Relaxed structures from a DFT study of Al(N(CH3)2)Cl2 adsorbed on Al-terminated Al3Ta(110)

They can include metastable forms and reference structures, such as a clean host or a free molecule. Learned potentials proposed many of the starting structures, and made any amorphous part.

A slab (Al67C2Cl2H6NTa18), relaxed in rev-vdW-DF2 with the first 48 atoms held:
96
Lattice="10.8783 0 0 -2.7196 12.8247 0 0 0 25" pbc="T T F"
Al 1.36 2.138 6
Al 4.079 2.138 6
Al 6.799 2.138 6
Al 9.518 2.138 6
Al -1.36 6.412 6
Al 1.36 6.412 6
Al 4.079 6.412 6
Al 6.799 6.412 6
Al -1.36 10.687 6
Al 1.36 10.687 6
Al 4.079 10.687 6
Al 6.799 10.687 6
Al 0 0 7.36
Ta 2.72 0 7.36
Al 5.439 0 7.36
Ta 8.159 0 7.36
Ta 0 4.275 7.36
Al 2.72 4.275 7.36
Ta 5.439 4.275 7.36
Al 8.159 4.275 7.36
Al 0 8.55 7.36
Ta 2.72 8.55 7.36
Al 5.439 8.55 7.36
Ta 8.159 8.55 7.36
Al 1.36 2.138 8.72
Al 4.079 2.138 8.72
Al 6.799 2.138 8.72
Al 9.518 2.138 8.72
Al -1.36 6.412 8.72
Al 1.36 6.412 8.72
Al 4.079 6.412 8.72
Al 6.799 6.412 8.72
Al -1.36 10.687 8.72
Al 1.36 10.687 8.72
Al 4.079 10.687 8.72
Al 6.799 10.687 8.72
Ta 0 0 10.079
Al 2.72 0 10.079
Ta 5.439 0 10.079
Al 8.159 0 10.079
Al 0 4.275 10.079
Ta 2.72 4.275 10.079
Al 5.439 4.275 10.079
Ta 8.159 4.275 10.079
Ta 0 8.55 10.079
Al 2.72 8.55 10.079
Ta 5.439 8.55 10.079
Al 8.159 8.55 10.079
Al 1.356 2.141 11.402
Al 4.077 2.141 11.412
Al 6.799 2.137 11.387
Al 9.519 2.136 11.431
Al -1.359 6.409 11.417
Al 1.362 6.409 11.412
Al 4.081 6.414 11.413
Al 6.8 6.418 11.42
Al -1.366 10.682 11.393
Al 1.356 10.683 11.408
Al 4.081 10.691 11.377
Al 6.798 10.69 11.452
Ta 2.71 -0.001 12.774
Ta 8.139 0.005 12.829
Ta 0.007 4.264 12.787
Ta 5.441 4.276 12.791
Ta 2.724 8.549 12.785
Ta 8.169 8.559 12.795
Al 5.407 0.005 12.958
Al 2.726 4.282 12.999
Al 8.164 4.264 13.03
Al 0.011 8.531 12.996
Al 5.452 8.571 13.032
Al 8.15 12.817 13.002
Al 1.38 2.149 14.022
Al 6.754 2.137 13.994
Al -1.32 10.666 13.998
Al 1.35 10.69 14.047
Al 4.026 10.688 13.964
Al 4.065 2.135 14.054
Al 9.549 2.166 14.148
Al -1.359 6.411 14.058
Al 1.357 6.401 14.052
Al 4.083 6.417 14.052
Al 6.806 6.419 14.061
Al 6.851 10.663 14.21
Al 5.508 12.721 15.587
N 6.648 11.194 16.144
H -2.415 12.306 16.277
Cl 9.359 1.754 16.506
H 4.999 9.869 16.463
C 7.914 11.532 16.831
C 5.958 10.145 16.932
H 8.555 10.635 16.915
Cl 3.763 12.675 16.898
H 6.586 9.238 16.984
H 7.715 11.912 17.848
H 5.745 10.498 17.954

A slab (Al67C2Cl2H6NTa18), relaxed in rev-vdW-DF2 with the first 48 atoms held:
96
Lattice="10.8783 0 0 -2.7196 12.8247 0 0 0 25" pbc="T T F"
Al 1.36 2.138 6
Al 4.079 2.138 6
Al 6.799 2.138 6
Al 9.518 2.138 6
Al -1.36 6.412 6
Al 1.36 6.412 6
Al 4.079 6.412 6
Al 6.799 6.412 6
Al -1.36 10.687 6
Al 1.36 10.687 6
Al 4.079 10.687 6
Al 6.799 10.687 6
Al 0 0 7.36
Ta 2.72 0 7.36
Al 5.439 0 7.36
Ta 8.159 0 7.36
Ta 0 4.275 7.36
Al 2.72 4.275 7.36
Ta 5.439 4.275 7.36
Al 8.159 4.275 7.36
Al 0 8.55 7.36
Ta 2.72 8.55 7.36
Al 5.439 8.55 7.36
Ta 8.159 8.55 7.36
Al 1.36 2.138 8.72
Al 4.079 2.138 8.72
Al 6.799 2.138 8.72
Al 9.518 2.138 8.72
Al -1.36 6.412 8.72
Al 1.36 6.412 8.72
Al 4.079 6.412 8.72
Al 6.799 6.412 8.72
Al -1.36 10.687 8.72
Al 1.36 10.687 8.72
Al 4.079 10.687 8.72
Al 6.799 10.687 8.72
Ta 0 0 10.079
Al 2.72 0 10.079
Ta 5.439 0 10.079
Al 8.159 0 10.079
Al 0 4.275 10.079
Ta 2.72 4.275 10.079
Al 5.439 4.275 10.079
Ta 8.159 4.275 10.079
Ta 0 8.55 10.079
Al 2.72 8.55 10.079
Ta 5.439 8.55 10.079
Al 8.159 8.55 10.079
Al 1.358 2.136 11.413
Al 4.077 2.141 11.412
Al 6.798 2.141 11.417
Al 9.518 2.132 11.42
Al -1.36 6.413 11.387
Al 1.362 6.409 11.412
Al 4.083 6.409 11.402
Al 6.799 6.414 11.431
Al -1.362 10.684 11.376
Al 1.363 10.692 11.408
Al 4.085 10.693 11.393
Al 6.799 10.685 11.452
Ta 2.716 0.001 12.785
Ta -0.002 4.274 12.791
Ta 5.432 4.286 12.787
Ta 8.178 8.545 12.829
Ta 2.729 8.551 12.774
Ta 5.429 12.816 12.795
Al 5.429 0.019 12.996
Al 2.713 4.268 12.999
Al 8.153 4.286 13.03
Al 0.032 8.544 12.958
Al 5.448 8.558 13.002
Al 8.146 12.804 13.032
Al -1.315 6.413 13.994
Al 4.058 6.401 14.022
Al -1.306 10.687 13.964
Al 1.369 10.684 14.047
Al 4.04 10.709 13.999
Al 1.355 2.133 14.052
Al 4.082 2.149 14.052
Al 6.798 2.139 14.058
Al 9.511 2.131 14.061
Al 1.373 6.415 14.054
Al 6.768 6.385 14.148
Al 6.748 10.713 14.209
Al 8.089 8.656 15.587
N 6.953 10.185 16.144
H 5.134 9.079 16.282
Cl 6.956 6.8 16.506
H -2.273 11.505 16.46
C 5.687 9.853 16.833
Cl -1.044 8.698 16.897
H 5.048 10.752 16.916
C 7.647 11.234 16.93
H 7.022 12.143 16.981
H 5.886 9.475 17.851
H 7.859 10.882 17.952

A slab (Al67C2Cl2H6NTa18), relaxed in rev-vdW-DF2 with the first 48 atoms held:
96
Lattice="10.8783 0 0 -2.7196 12.8247 0 0 0 25" pbc="T T F"
Al 1.36 2.138 6
Al 4.079 2.138 6
Al 6.799 2.138 6
Al 9.518 2.138 6
Al -1.36 6.412 6
Al 1.36 6.412 6
Al 4.079 6.412 6
Al 6.799 6.412 6
Al -1.36 10.687 6
Al 1.36 10.687 6
Al 4.079 10.687 6
Al 6.799 10.687 6
Al 0 0 7.36
Ta 2.72 0 7.36
Al 5.439 0 7.36
Ta 8.159 0 7.36
Ta 0 4.275 7.36
Al 2.72 4.275 7.36
Ta 5.439 4.275 7.36
Al 8.159 4.275 7.36
Al 0 8.55 7.36
Ta 2.72 8.55 7.36
Al 5.439 8.55 7.36
Ta 8.159 8.55 7.36
Al 1.36 2.138 8.72
Al 4.079 2.138 8.72
Al 6.799 2.138 8.72
Al 9.518 2.138 8.72
Al -1.36 6.412 8.72
Al 1.36 6.412 8.72
Al 4.079 6.412 8.72
Al 6.799 6.412 8.72
Al -1.36 10.687 8.72
Al 1.36 10.687 8.72
Al 4.079 10.687 8.72
Al 6.799 10.687 8.72
Ta 0 0 10.079
Al 2.72 0 10.079
Ta 5.439 0 10.079
Al 8.159 0 10.079
Al 0 4.275 10.079
Ta 2.72 4.275 10.079
Al 5.439 4.275 10.079
Ta 8.159 4.275 10.079
Ta 0 8.55 10.079
Al 2.72 8.55 10.079
Ta 5.439 8.55 10.079
Al 8.159 8.55 10.079
Al 1.36 2.14 11.43
Al 4.074 2.134 11.403
Al 6.796 2.133 11.41
Al 9.52 2.138 11.388
Al -1.358 6.409 11.376
Al 4.075 6.418 11.392
Al 6.796 6.415 11.41
Al -1.358 10.69 11.419
Al 1.361 10.683 11.417
Al 4.081 10.685 11.413
Al 6.8 10.69 11.413
Al 1.359 6.41 11.454
Ta 2.726 0.01 12.789
Ta 8.16 -0.001 12.79
Ta -0.02 4.269 12.829
Ta 5.429 4.274 12.774
Ta 2.731 8.541 12.792
Ta 8.163 8.55 12.787
Al 0.007 0.012 13.028
Al 2.711 4.284 13.002
Al 8.126 4.27 12.958
Al 0.012 8.532 13.036
Al 5.451 8.565 12.993
Al 2.725 12.815 13
Al 4.101 2.128 14.023
Al 9.472 2.136 13.994
Al 4.118 6.435 13.998
Al 6.79 6.409 14.048
Al 9.468 6.411 13.964
Al 1.389 2.11 14.147
Al 6.785 2.14 14.052
Al -1.352 10.693 14.059
Al 1.358 10.688 14.057
Al 4.077 10.678 14.052
Al 6.805 10.691 14.055
Al 1.414 6.438 14.21
Al 0.071 4.378 15.587
N 1.213 5.902 16.143
H 3.027 4.786 16.272
Cl 1.2 2.519 16.506
H -0.429 7.233 16.465
C 2.48 5.562 16.827
Cl 9.206 4.426 16.899
H 3.125 6.457 16.909
C 0.527 6.952 16.934
H 1.159 7.856 16.991
H 2.284 5.184 17.845
H 0.311 6.596 17.954
